Relaxed structures: P63/mmc Ti(10-10) on I41/amd HfSiO4(110)

2 cells of Ti(10-10) on 1 of HfSiO4(110), with [1-213] along [1-1-1]; the film is strained by +1.8% and +0.0% in the plane and −0.9% along its normal. The learned potential PET-MAD placed the film on the substrate, for up to three pairs of terminations. DFT then relaxed up to 6 Å on each side of the interface, with the rest of the substrate held and the rest of the film rigid, and the same atoms of each slab alone.

The interface (Hf8O32Si8Ti20), relaxed in r2SCAN+rVV10:
68
Lattice="5.5123 0 0 -2.2875 5.0152 0 0 0 43.2" pbc="T T F"
O 4.168 1.078 6.692
O -0.925 3.926 6.676
Si -1.143 2.507 7.473
Hf 0.467 5.013 7.734
O 3.02 2.213 8.425
O 0.192 2.814 8.443
O 1.317 0.427 9.119
O 1.898 4.593 9.13
Hf 1.612 2.509 9.941
Si 5.511 0.001 9.974
O -0.131 1.361 10.831
O 3.36 3.653 10.825
O 2.62 1.363 11.418
O 0.606 3.65 11.421
Si 2.756 0 12.283
Hf -1.144 2.508 12.283
O 4.06 0.442 13.141
O -0.835 4.574 13.141
O 0.308 2.066 13.744
O 2.916 2.949 13.744
Hf 0 0 14.602
Si 1.612 2.508 14.602
O 1.752 1.138 15.46
O 1.473 3.877 15.46
O 4.508 1.138 16.062
O -1.283 3.877 16.062
Hf 2.756 0 16.92
Si -1.144 2.508 16.92
O 3.064 2.066 17.778
O 0.16 2.949 17.778
O 1.304 0.442 18.38
O 1.921 4.574 18.38
Si 0 0 19.238
Hf 1.612 2.508 19.238
O -0.147 1.368 20.098
O 3.375 3.652 20.101
O 2.607 1.364 20.698
O 0.619 3.656 20.706
Si 2.761 0.006 21.566
Hf -1.139 2.513 21.569
O 4.029 0.493 22.449
O -0.783 4.544 22.472
O 0.365 2.026 23
O 2.873 2.999 22.974
Hf 0.003 0.011 23.854
Si 1.619 2.53 23.895
O 1.927 1.201 24.82
O 1.431 3.924 24.752
Ti -0.295 4.01 26.01
Ti 3.629 1.735 26.128
Ti 0.775 1.327 26.682
Ti 2.501 4.109 26.659
Ti 2.935 0.396 28.429
Ti -0.959 2.969 28.416
Ti 1.786 2.859 29.134
Ti 0.145 0.402 29.223
Ti 3.719 1.667 30.917
Ti -0.181 4.175 30.917
Ti 0.964 1.67 31.717
Ti 2.576 4.178 31.717
Ti 2.904 0.411 33.431
Ti -0.996 2.918 33.431
Ti 0.152 0.416 34.199
Ti 1.764 2.924 34.199
Ti 3.706 1.649 35.808
Ti -0.194 4.157 35.808
Ti 0.949 1.659 36.573
Ti 2.561 4.167 36.573

The strained slab of P63/mmc Ti(10-10) alone (Ti20), relaxed in r2SCAN+rVV10:
20
Lattice="5.5123 0 0 -2.2875 5.0152 0 0 0 24" pbc="T T F"
Ti 3.85 1.992 6.68
Ti -0.232 4.22 6.681
Ti 1.031 1.835 7.422
Ti 2.587 4.378 7.422
Ti 2.952 0.597 9.116
Ti -0.948 3.104 9.128
Ti 0.196 0.597 9.867
Ti 1.808 3.105 9.867
Ti 3.759 1.85 11.601
Ti -0.141 4.357 11.601
Ti 1.004 1.853 12.401
Ti 2.616 4.36 12.401
Ti 2.944 0.593 14.115
Ti -0.956 3.101 14.115
Ti 0.192 0.599 14.882
Ti 1.804 3.106 14.882
Ti 3.745 1.832 16.491
Ti -0.155 4.339 16.491
Ti 0.989 1.842 17.257
Ti 2.601 4.349 17.257
